Relaxed structures: C2/m Ni3Sn4(001) on P63/mmc Cr2AlC(10-10)

4 cells of Ni3Sn4(001) on 3 of Cr2AlC(10-10), with [010] along [1-210]; the film is strained by +4.8% and +3.9% in the plane and −3.1% along its normal. The learned potential PET-MAD placed the film on the substrate, for up to three pairs of terminations. DFT then relaxed up to 6 Å on each side of the interface, with the rest of the substrate held and the rest of the film rigid, and the same atoms of each slab alone.

The interface (30 Al, 30 C, 60 Cr, 36 Ni and 48 Sn atoms), relaxed in r2SCAN+rVV10:
204
Lattice="8.4727 0 0 0 12.6033 0 0 0 40.32" pbc="T T F"
Al 0.001 9.453 6.982
Al 2.826 9.453 6.982
Al 5.65 9.453 6.982
Cr 1.414 7.415 7.872
Cr 4.238 7.415 7.872
Cr 7.062 7.415 7.872
Cr 1.412 11.487 7.875
Cr 4.237 11.487 7.875
Cr 7.061 11.487 7.875
C -0.001 0.086 8.322
C 2.824 0.086 8.322
C 5.648 0.086 8.322
C 0.002 6.215 8.319
C 2.826 6.215 8.319
C 5.65 6.215 8.319
Cr 1.413 1.02 9.27
Cr 4.237 1.02 9.27
Cr 7.062 1.02 9.27
Cr 1.414 5.283 9.271
Cr 4.238 5.283 9.271
Cr 7.063 5.283 9.271
Al 1.413 9.451 9.337
Al 4.237 9.451 9.337
Al 7.062 9.451 9.337
Al 0 3.152 9.934
Al 2.824 3.152 9.934
Al 5.648 3.152 9.934
Cr 0.001 7.343 10.059
Cr 2.825 7.343 10.059
Cr 5.649 7.343 10.059
Cr 0.004 11.563 10.06
Cr 2.828 11.563 10.06
Cr 5.652 11.563 10.06
C 1.414 0.038 10.874
C 4.238 0.038 10.874
C 7.062 0.038 10.874
C 1.413 6.263 10.875
C 4.237 6.263 10.875
C 7.061 6.263 10.875
Cr 0.001 1.098 11.697
Cr 2.825 1.098 11.697
Cr 5.649 1.098 11.697
Cr 0.002 5.206 11.696
Cr 2.826 5.206 11.696
Cr 5.65 5.206 11.696
Al 0 9.45 11.71
Al 2.824 9.45 11.71
Al 5.648 9.45 11.71
Al 1.412 3.148 12.473
Al 4.236 3.148 12.473
Al 7.061 3.148 12.473
Cr 1.413 7.364 12.496
Cr 4.238 7.364 12.496
Cr 7.062 7.364 12.496
Cr 1.415 11.543 12.493
Cr 4.239 11.543 12.493
Cr 7.063 11.543 12.493
C 0 0 13.294
C 2.824 0 13.294
C 5.648 0 13.294
C 0 6.302 13.294
C 2.824 6.302 13.294
C 5.648 6.302 13.294
Cr 1.412 1.055 14.134
Cr 4.234 1.054 14.121
Cr 7.063 1.055 14.121
Cr 1.413 5.239 14.103
Cr 4.237 5.245 14.111
Cr 7.061 5.245 14.112
Al 1.413 9.462 14.177
Al 4.231 9.462 14.169
Al 7.067 9.462 14.169
Al 5.649 3.158 14.847
Al 0.012 3.148 14.894
Al 2.813 3.148 14.892
Cr 0.004 7.392 14.907
Cr 2.822 7.392 14.906
Cr 5.649 7.407 14.895
Cr 0.004 11.529 14.939
Cr 2.822 11.528 14.939
Cr 5.649 11.517 14.924
C 1.413 6.328 15.716
C 4.234 6.349 15.725
C 7.065 6.35 15.727
C 1.413 12.57 15.772
C 4.228 12.569 15.755
C 7.07 12.569 15.755
Cr 5.649 1.074 16.469
Cr 0.004 5.263 16.522
Cr 2.822 5.262 16.518
Cr 5.65 5.256 16.461
Cr 0.004 1.049 16.558
Cr 2.822 1.049 16.558
Al 2.829 9.483 16.757
Al 5.65 9.463 16.773
Al 8.471 9.483 16.757
Al 4.259 3.16 17.197
Al 7.039 3.161 17.198
Al 1.413 3.182 17.296
Cr 1.415 7.352 17.319
Cr 4.219 7.342 17.35
Cr 7.081 7.343 17.353
Cr 1.413 11.572 17.438
Cr 4.267 11.61 17.43
Cr 7.031 11.611 17.43
C 5.649 0.117 18.17
C 5.649 6.32 18.198
C 0.043 6.414 18.29
C 2.787 6.407 18.281
C 2.874 12.569 18.358
C 8.424 12.568 18.359
Cr 4.192 5.157 18.679
Cr 7.109 5.161 18.68
Cr 1.412 1.084 18.831
Cr 4.286 1.27 18.805
Cr 7.012 1.269 18.805
Cr 1.415 5.247 18.918
Al 0.062 3.129 19.643
Al 2.764 3.128 19.644
Al 5.65 3.436 19.792
Ni 1.388 7.603 19.772
Ni 5.638 7.004 19.947
Sn 5.645 10.781 20.112
Sn 1.405 10.299 20.195
Ni 3.298 12.144 20.279
Ni 7.993 12.149 20.283
Sn 3.638 8.21 20.839
Sn 7.628 8.213 20.849
Sn 5.648 1.221 21.179
Sn 3.647 5.167 21.198
Sn 7.654 5.167 21.2
Sn 1.412 1.229 21.334
Ni 1.414 3.903 21.791
Ni 3.543 10.354 22.02
Ni 7.749 10.357 22.023
Ni 5.649 3.916 22.362
Sn 1.41 6.642 22.672
Sn 5.647 6.597 22.915
Sn 3.563 0.02 23.029
Sn 7.732 0.023 23.031
Sn 1.411 9.816 23.497
Sn 5.645 9.815 23.492
Sn 3.457 3.395 23.622
Sn 7.84 3.395 23.622
Ni 3.528 8.165 23.624
Ni 7.765 8.167 23.626
Ni 1.412 1.749 23.725
Ni 5.647 1.696 23.664
Ni 3.529 1.302 25.253
Ni 7.765 1.302 25.253
Ni 1.411 7.604 25.253
Ni 5.647 7.604 25.253
Sn 3.529 5.887 25.368
Sn 7.765 5.887 25.368
Sn 1.411 12.189 25.368
Sn 5.647 12.189 25.368
Sn 1.411 2.958 25.984
Sn 5.647 2.958 25.984
Sn 3.529 9.259 25.984
Sn 7.765 9.259 25.984
Ni 1.411 5.39 26.9
Ni 5.648 5.39 26.9
Ni 3.53 11.691 26.9
Ni 7.766 11.691 26.9
Sn 3.529 1.522 27.815
Sn 7.765 1.522 27.815
Sn 1.41 7.823 27.815
Sn 5.647 7.823 27.815
Sn 3.529 4.892 28.429
Sn 7.765 4.892 28.429
Sn 1.411 11.194 28.429
Sn 5.647 11.194 28.429
Ni 1.411 3.176 28.548
Ni 5.647 3.176 28.548
Ni 3.529 9.478 28.548
Ni 7.766 9.478 28.548
Ni 3.53 2.729 30.12
Ni 7.766 2.729 30.12
Ni 1.412 9.031 30.12
Ni 5.648 9.031 30.12
Sn 1.41 1.066 30.295
Sn 5.646 1.066 30.295
Sn 3.528 7.367 30.295
Sn 7.765 7.367 30.295
Sn 1.41 4.379 30.774
Sn 5.646 4.379 30.774
Sn 3.528 10.681 30.774
Sn 7.764 10.681 30.774
Ni 3.528 0.554 31.828
Ni 7.764 0.554 31.828
Ni 1.41 6.856 31.828
Ni 5.646 6.856 31.828
Sn 3.526 2.962 32.805
Sn 7.762 2.962 32.805
Sn 1.408 9.264 32.805
Sn 5.644 9.264 32.805
Ni 1.412 4.599 33.182
Ni 5.649 4.599 33.182
Sn 3.529 6.129 33.203
Sn 7.766 6.129 33.203
Ni 3.53 10.9 33.182
Ni 7.767 10.9 33.182
Sn 1.411 12.43 33.203
Sn 5.647 12.43 33.203

The strained slab of C2/m Ni3Sn4(001) alone (36 Ni and 48 Sn atoms), relaxed in r2SCAN+rVV10:
84
Lattice="8.4727 0 0 0 12.6033 0 0 0 25.92" pbc="T T F"
Sn 3.534 4.816 6.691
Sn 7.771 4.817 6.691
Ni 1.416 6.293 6.686
Ni 5.652 6.293 6.686
Sn 1.416 11.118 6.691
Sn 5.653 11.118 6.691
Ni 3.534 12.595 6.686
Ni 7.77 12.595 6.686
Sn 1.417 1.664 7.048
Sn 5.653 1.664 7.048
Sn 3.535 7.965 7.048
Sn 7.771 7.966 7.048
Ni 1.416 4.084 8.041
Ni 5.653 4.084 8.041
Ni 3.535 10.385 8.041
Ni 7.771 10.386 8.041
Sn 3.535 0.267 9.076
Sn 7.772 0.267 9.076
Sn 1.417 6.568 9.076
Sn 5.654 6.568 9.076
Sn 3.535 3.572 9.581
Sn 7.772 3.572 9.581
Sn 1.417 9.874 9.581
Sn 5.654 9.874 9.581
Ni 1.418 1.926 9.718
Ni 5.654 1.926 9.718
Ni 3.536 8.228 9.718
Ni 7.772 8.228 9.718
Ni 3.537 1.452 11.314
Ni 7.773 1.452 11.314
Ni 1.419 7.753 11.314
Ni 5.655 7.753 11.314
Sn 3.537 6.037 11.43
Sn 7.773 6.037 11.43
Sn 1.418 12.338 11.43
Sn 5.655 12.338 11.43
Sn 1.418 3.107 12.046
Sn 5.655 3.107 12.046
Sn 3.537 9.409 12.046
Sn 7.773 9.409 12.046
Ni 1.419 5.539 12.962
Ni 5.656 5.539 12.962
Ni 3.538 11.841 12.962
Ni 7.774 11.841 12.962
Sn 3.536 1.671 13.877
Sn 7.773 1.671 13.877
Sn 1.418 7.972 13.877
Sn 5.654 7.972 13.877
Sn 3.537 5.041 14.491
Sn 7.773 5.041 14.491
Sn 1.419 11.343 14.491
Sn 5.655 11.343 14.491
Ni 1.419 3.325 14.61
Ni 5.655 3.325 14.61
Ni 3.537 9.627 14.61
Ni 7.774 9.627 14.61
Ni 3.538 2.879 16.182
Ni 7.774 2.879 16.182
Ni 1.42 9.18 16.182
Ni 5.656 9.18 16.182
Sn 1.418 1.215 16.357
Sn 5.654 1.215 16.357
Sn 3.536 7.516 16.357
Sn 7.773 7.516 16.357
Sn 1.418 4.529 16.836
Sn 5.654 4.529 16.836
Sn 3.536 10.83 16.836
Sn 7.772 10.83 16.836
Ni 3.536 0.704 17.89
Ni 7.772 0.704 17.89
Ni 1.417 7.005 17.89
Ni 5.654 7.005 17.89
Sn 3.534 3.112 18.867
Sn 7.77 3.112 18.867
Sn 1.416 9.413 18.867
Sn 5.652 9.413 18.867
Ni 1.42 4.748 19.244
Ni 5.657 4.748 19.244
Ni 3.538 11.05 19.244
Ni 7.775 11.05 19.244
Sn 3.537 6.278 19.265
Sn 7.773 6.278 19.265
Sn 1.419 12.58 19.265
Sn 5.655 12.58 19.265
